Relaxed structures: F-43m SiC(111)B on F-43m BP(111)A

4 cells of SiC(111)B on 4 of BP(111)A, with [1-10] along [10-1]; the film is strained by +4.1% and +4.1% in the plane and −0.8% along its normal. The learned potential PET-MAD placed the film on the substrate, for up to three pairs of terminations. DFT then relaxed up to 6 Å on each side of the interface, with the rest of the substrate held and the rest of the film rigid, and the same atoms of each slab alone.

The interface (36 B, 36 C, 36 P and 36 Si atoms), relaxed in r2SCAN+rVV10:
144
Lattice="6.4021 0 0 3.201 5.5444 0 0 0 57.6" pbc="T T F"
B 1.61 0.911 6.604
P 4.811 2.786 7.206
P 0.058 0.032 7.405
P 3.149 0.051 7.424
P 1.617 2.717 7.399
B 4.801 1.017 7.971
B 3.273 3.666 7.983
B 6.343 3.663 7.968
B 1.589 0.945 8.359
P 4.814 0.921 10
P 3.205 3.694 9.999
P 6.403 3.687 9.991
P 1.611 0.925 10.189
B 3.219 1.847 10.694
B 6.388 1.848 10.7
B 4.801 4.602 10.693
B 8.004 4.621 10.655
P 3.201 1.848 12.648
P 6.402 1.848 12.648
P 4.802 4.62 12.648
P 8.003 4.62 12.648
B 0 0 13.301
B 3.201 0 13.301
B 1.601 2.772 13.301
B 4.802 2.772 13.301
P 0 0 15.262
P 3.201 0 15.262
P 1.601 2.772 15.262
P 4.802 2.772 15.262
B 1.601 0.924 15.915
B 4.802 0.924 15.915
B 3.201 3.696 15.915
B 6.402 3.696 15.915
P 1.601 0.924 17.875
P 4.802 0.924 17.875
P 3.201 3.696 17.875
P 6.402 3.696 17.875
B 3.201 1.848 18.529
B 6.402 1.848 18.529
B 4.802 4.62 18.529
B 8.003 4.62 18.529
P 3.201 1.848 20.489
P 6.402 1.848 20.489
P 4.802 4.62 20.489
P 8.003 4.62 20.489
B 0 0 21.142
B 3.201 0 21.142
B 1.601 2.772 21.142
B 4.802 2.772 21.142
P 0 0 23.103
P 3.201 0 23.103
P 1.601 2.772 23.103
P 4.802 2.772 23.103
B 1.601 0.924 23.756
B 4.802 0.924 23.756
B 3.201 3.696 23.756
B 6.402 3.696 23.756
P 1.604 0.926 25.727
P 4.795 0.927 25.727
P 3.2 3.69 25.727
P 6.401 3.696 25.684
B 3.199 1.847 26.401
B 6.401 1.862 26.36
B 4.813 4.612 26.36
B 7.989 4.613 26.36
P 6.4 1.984 28.314
P 4.918 4.551 28.314
P 7.881 4.55 28.314
P 3.199 1.847 28.371
B 3.199 0.013 29.117
B 1.61 2.764 29.117
B 4.788 2.764 29.117
Si 9.601 5.543 29.125
C 4.799 2.771 30.782
C 7.999 2.771 30.782
C 6.399 5.542 30.782
C 9.6 5.543 30.94
Si 1.624 0.938 31.44
Si 4.772 0.938 31.44
Si 3.198 3.664 31.44
Si 6.399 3.694 31.402
C 1.607 0.928 33.327
C 4.788 0.928 33.327
C 3.197 3.683 33.327
C 6.398 3.694 33.306
Si 3.197 1.846 33.938
Si 6.399 1.85 33.921
Si 4.801 4.617 33.921
Si 7.996 4.617 33.921
C 3.198 1.847 35.817
C 6.399 1.847 35.817
C 4.798 4.619 35.817
C 7.999 4.619 35.817
Si 4.798 2.771 36.421
Si 7.999 2.771 36.421
Si 6.399 5.543 36.421
Si 9.6 5.543 36.421
C 4.798 2.77 38.308
C 7.999 2.77 38.308
C 6.399 5.543 38.308
C 9.6 5.543 38.308
Si 1.597 0.922 38.912
Si 4.798 0.922 38.912
Si 3.197 3.695 38.912
Si 6.399 3.695 38.912
C 1.597 0.922 40.799
C 4.798 0.922 40.799
C 3.197 3.695 40.799
C 6.399 3.695 40.799
Si 3.197 1.847 41.403
Si 6.399 1.847 41.403
Si 4.798 4.619 41.403
Si 7.999 4.619 41.403
C 3.198 1.847 43.291
C 6.399 1.847 43.291
C 4.798 4.619 43.291
C 7.999 4.619 43.291
Si 4.798 2.771 43.895
Si 7.999 2.771 43.895
Si 6.399 5.543 43.895
Si 9.6 5.543 43.895
C 4.798 2.77 45.782
C 7.999 2.77 45.782
C 6.399 5.543 45.782
C 9.6 5.543 45.782
Si 1.597 0.922 46.386
Si 4.798 0.922 46.386
Si 3.197 3.695 46.386
Si 6.399 3.695 46.386
C 1.598 0.923 48.289
C 4.799 0.923 48.289
C 3.197 3.695 48.252
C 6.397 3.697 48.29
Si 6.4 1.848 48.818
Si 3.199 1.843 48.902
Si 4.802 4.622 48.903
Si 7.995 4.622 48.901
C 6.399 1.85 50.814
C 3.198 1.949 50.777
C 4.716 4.573 50.781
C 8.086 4.572 50.777
Si 1.65 2.803 51.027
Si 4.746 2.803 51.028
Si 3.199 5.483 51.028

The strained slab of F-43m SiC(111)B alone (36 C and 36 Si atoms), relaxed in r2SCAN+rVV10:
72
Lattice="6.4021 0 0 3.201 5.5444 0 0 0 34.56" pbc="T T F"
Si 7.998 4.619 6.755
C 7.998 2.9 7.595
C 6.509 5.478 7.595
C 9.487 5.478 7.595
C 4.797 2.77 7.717
Si 1.596 0.922 7.96
Si 4.797 1.045 8.273
Si 3.303 3.633 8.273
Si 6.292 3.634 8.273
C 1.596 0.923 9.971
C 4.797 0.911 10.143
C 3.187 3.7 10.142
C 6.407 3.701 10.143
Si 3.19 1.843 10.694
Si 6.403 1.843 10.694
Si 4.797 4.626 10.694
Si 7.998 4.619 10.721
C 3.196 1.846 12.595
C 6.397 1.846 12.595
C 4.796 4.618 12.595
C 7.997 4.618 12.595
Si 4.796 2.77 13.199
Si 7.997 2.77 13.199
Si 6.397 5.543 13.199
Si 9.598 5.543 13.199
C 4.796 2.77 15.086
C 7.997 2.77 15.086
C 6.397 5.543 15.086
C 9.598 5.543 15.086
Si 1.595 0.922 15.69
Si 4.796 0.922 15.69
Si 3.196 3.694 15.69
Si 6.397 3.694 15.69
C 1.595 0.922 17.578
C 4.796 0.922 17.578
C 3.196 3.694 17.578
C 6.397 3.694 17.578
Si 3.196 1.846 18.181
Si 6.397 1.846 18.181
Si 4.796 4.619 18.181
Si 7.997 4.619 18.181
C 3.196 1.846 20.069
C 6.397 1.846 20.069
C 4.796 4.618 20.069
C 7.997 4.618 20.069
Si 4.796 2.77 20.673
Si 7.997 2.77 20.673
Si 6.397 5.543 20.673
Si 9.598 5.543 20.673
C 4.796 2.77 22.56
C 7.997 2.77 22.56
C 6.397 5.543 22.56
C 9.598 5.543 22.56
Si 1.595 0.922 23.164
Si 4.796 0.922 23.164
Si 3.196 3.694 23.164
Si 6.397 3.694 23.164
C 3.196 3.695 25.03
C 1.596 0.923 25.067
C 4.797 0.923 25.067
C 6.396 3.696 25.068
Si 6.398 1.847 25.596
Si 3.197 1.843 25.68
Si 4.801 4.622 25.681
Si 7.994 4.622 25.679
C 6.397 1.85 27.592
C 3.196 1.949 27.555
C 4.714 4.573 27.559
C 8.084 4.571 27.555
Si 1.648 2.803 27.805
Si 4.744 2.803 27.806
Si 3.198 5.483 27.806

The interface (36 B, 36 C, 36 P and 36 Si atoms), relaxed in r2SCAN+rVV10:
144
Lattice="6.4021 0 0 3.201 5.5444 0 0 0 60.48" pbc="T T F"
P 0.039 0.028 7.807
P 3.163 0.027 7.803
P 1.603 2.727 7.798
B 1.602 0.927 8.628
B 4.802 0.482 8.668
B 2.812 3.923 8.663
B 6.796 3.922 8.665
P 1.602 0.925 10.55
P 4.803 0.929 10.546
P 3.204 3.696 10.542
P 6.403 3.696 10.543
B 3.196 1.846 11.19
B 6.41 1.846 11.19
B 4.803 4.628 11.188
B 8.003 4.621 11.224
P 3.201 1.848 13.161
P 6.402 1.848 13.161
P 4.802 4.62 13.161
P 8.003 4.62 13.161
B 0 0 13.814
B 3.201 0 13.814
B 1.601 2.772 13.814
B 4.802 2.772 13.814
P 0 0 15.775
P 3.201 0 15.775
P 1.601 2.772 15.775
P 4.802 2.772 15.775
B 1.601 0.924 16.428
B 4.802 0.924 16.428
B 3.201 3.696 16.428
B 6.402 3.696 16.428
P 1.601 0.924 18.388
P 4.802 0.924 18.388
P 3.201 3.696 18.388
P 6.402 3.696 18.388
B 3.201 1.848 19.042
B 6.402 1.848 19.042
B 4.802 4.62 19.042
B 8.003 4.62 19.042
P 3.201 1.848 21.002
P 6.402 1.848 21.002
P 4.802 4.62 21.002
P 8.003 4.62 21.002
B 0 0 21.655
B 3.201 0 21.655
B 1.601 2.772 21.655
B 4.802 2.772 21.655
P 0 0 23.615
P 3.201 0 23.615
P 1.601 2.772 23.615
P 4.802 2.772 23.615
B 1.601 0.924 24.269
B 4.802 0.924 24.269
B 3.201 3.696 24.269
B 6.402 3.696 24.269
P 1.602 0.925 26.238
P 4.798 0.925 26.238
P 3.2 3.693 26.238
P 6.401 3.696 26.206
B 3.2 1.848 26.908
B 6.401 1.866 26.877
B 4.816 4.611 26.877
B 7.985 4.611 26.877
P 6.401 1.882 28.832
P 4.83 4.602 28.832
P 7.971 4.602 28.832
P 3.2 1.847 28.879
B 9.601 5.543 29.313
B 3.199 0.01 29.601
B 1.609 2.766 29.601
B 4.79 2.765 29.601
P 9.601 5.543 31.204
C 4.801 2.772 31.297
C 7.999 2.772 31.297
C 6.4 5.542 31.297
Si 6.4 3.695 31.92
Si 1.751 1.011 31.975
Si 4.647 1.011 31.975
Si 3.199 3.519 31.975
C 6.4 3.695 33.828
C 1.616 0.933 33.86
C 4.781 0.933 33.861
C 3.199 3.675 33.861
Si 6.4 1.855 34.443
Si 4.807 4.615 34.443
Si 7.993 4.615 34.443
Si 3.199 1.847 34.501
C 6.4 1.847 36.34
C 4.799 4.619 36.34
C 8.001 4.619 36.34
C 3.199 1.847 36.371
Si 4.8 2.771 36.953
Si 8.001 2.771 36.953
Si 6.4 5.543 36.953
Si 9.601 5.543 36.953
C 4.8 2.771 38.84
C 8.001 2.771 38.84
C 6.4 5.543 38.84
C 9.601 5.543 38.84
Si 1.599 0.923 39.444
Si 4.8 0.923 39.444
Si 3.199 3.695 39.444
Si 6.4 3.695 39.444
C 1.599 0.923 41.332
C 4.8 0.923 41.332
C 3.199 3.695 41.332
C 6.4 3.695 41.332
Si 3.199 1.847 41.936
Si 6.4 1.847 41.936
Si 4.8 4.619 41.936
Si 8.001 4.619 41.936
C 3.199 1.847 43.823
C 6.4 1.847 43.823
C 4.8 4.619 43.823
C 8.001 4.619 43.823
Si 4.8 2.771 44.427
Si 8.001 2.771 44.427
Si 6.4 5.543 44.427
Si 9.601 5.543 44.427
C 4.8 2.771 46.314
C 8.001 2.771 46.314
C 6.4 5.543 46.314
C 9.601 5.543 46.314
Si 1.599 0.923 46.918
Si 4.8 0.923 46.918
Si 3.199 3.695 46.918
Si 6.4 3.695 46.918
C 4.801 0.939 48.809
C 3.217 3.685 48.809
C 6.388 3.684 48.808
C 1.601 0.921 48.855
Si 8.003 4.619 49.273
Si 3.207 1.849 49.438
Si 6.396 1.849 49.437
Si 4.804 4.61 49.436
C 8.002 4.617 51.049
C 3.216 1.855 51.419
C 6.386 1.853 51.416
C 4.802 4.599 51.414
Si 8.001 2.853 51.862
Si 6.474 5.499 51.859
Si 9.533 5.497 51.856
Si 4.802 2.77 52.095
C 8.006 4.619 52.724

The strained slab of F-43m SiC(111)B alone (36 C and 36 Si atoms), relaxed in r2SCAN+rVV10:
72
Lattice="6.4021 0 0 3.201 5.5444 0 0 0 34.56" pbc="T T F"
C 4.833 2.79 6.628
C 7.96 2.79 6.629
C 6.396 5.499 6.629
Si 1.879 1.085 7.13
Si 4.512 1.085 7.13
Si 3.196 3.365 7.131
Si 6.396 3.693 7.149
C 1.565 0.903 9.013
C 4.824 0.903 9.013
C 3.194 3.725 9.014
C 6.396 3.693 9.064
Si 3.195 1.844 9.606
Si 6.396 1.857 9.617
Si 4.806 4.61 9.616
Si 7.985 4.61 9.617
C 3.195 1.845 11.508
C 6.396 1.839 11.518
C 4.791 4.62 11.518
C 8.001 4.62 11.519
Si 4.796 2.769 12.113
Si 7.997 2.769 12.113
Si 6.396 5.541 12.113
Si 9.597 5.541 12.113
C 4.796 2.769 14.001
C 7.997 2.769 14.001
C 6.396 5.541 14.001
C 9.597 5.541 14.001
Si 1.594 0.921 14.605
Si 4.795 0.921 14.605
Si 3.195 3.693 14.605
Si 6.396 3.693 14.605
C 1.595 0.921 16.492
C 4.796 0.921 16.492
C 3.195 3.693 16.492
C 6.396 3.693 16.492
Si 3.195 1.845 17.096
Si 6.396 1.845 17.096
Si 4.796 4.617 17.096
Si 7.997 4.617 17.096
C 3.195 1.845 18.983
C 6.396 1.845 18.983
C 4.796 4.617 18.983
C 7.997 4.617 18.983
Si 4.796 2.769 19.587
Si 7.997 2.769 19.587
Si 6.396 5.541 19.587
Si 9.597 5.541 19.587
C 4.796 2.769 21.474
C 7.997 2.769 21.474
C 6.396 5.541 21.474
C 9.597 5.541 21.474
Si 1.594 0.921 22.078
Si 4.795 0.921 22.078
Si 3.195 3.693 22.078
Si 6.396 3.693 22.078
C 1.597 0.919 24.015
C 4.797 0.937 23.97
C 3.213 3.683 23.969
C 6.384 3.683 23.969
Si 7.999 4.617 24.433
Si 3.203 1.847 24.599
Si 6.392 1.847 24.597
Si 4.8 4.608 24.596
C 7.998 4.615 26.209
C 3.212 1.853 26.579
C 6.382 1.851 26.576
C 4.798 4.597 26.575
Si 7.997 2.851 27.023
Si 6.47 5.497 27.019
Si 9.529 5.495 27.017
Si 4.798 2.768 27.255
C 8.002 4.617 27.884
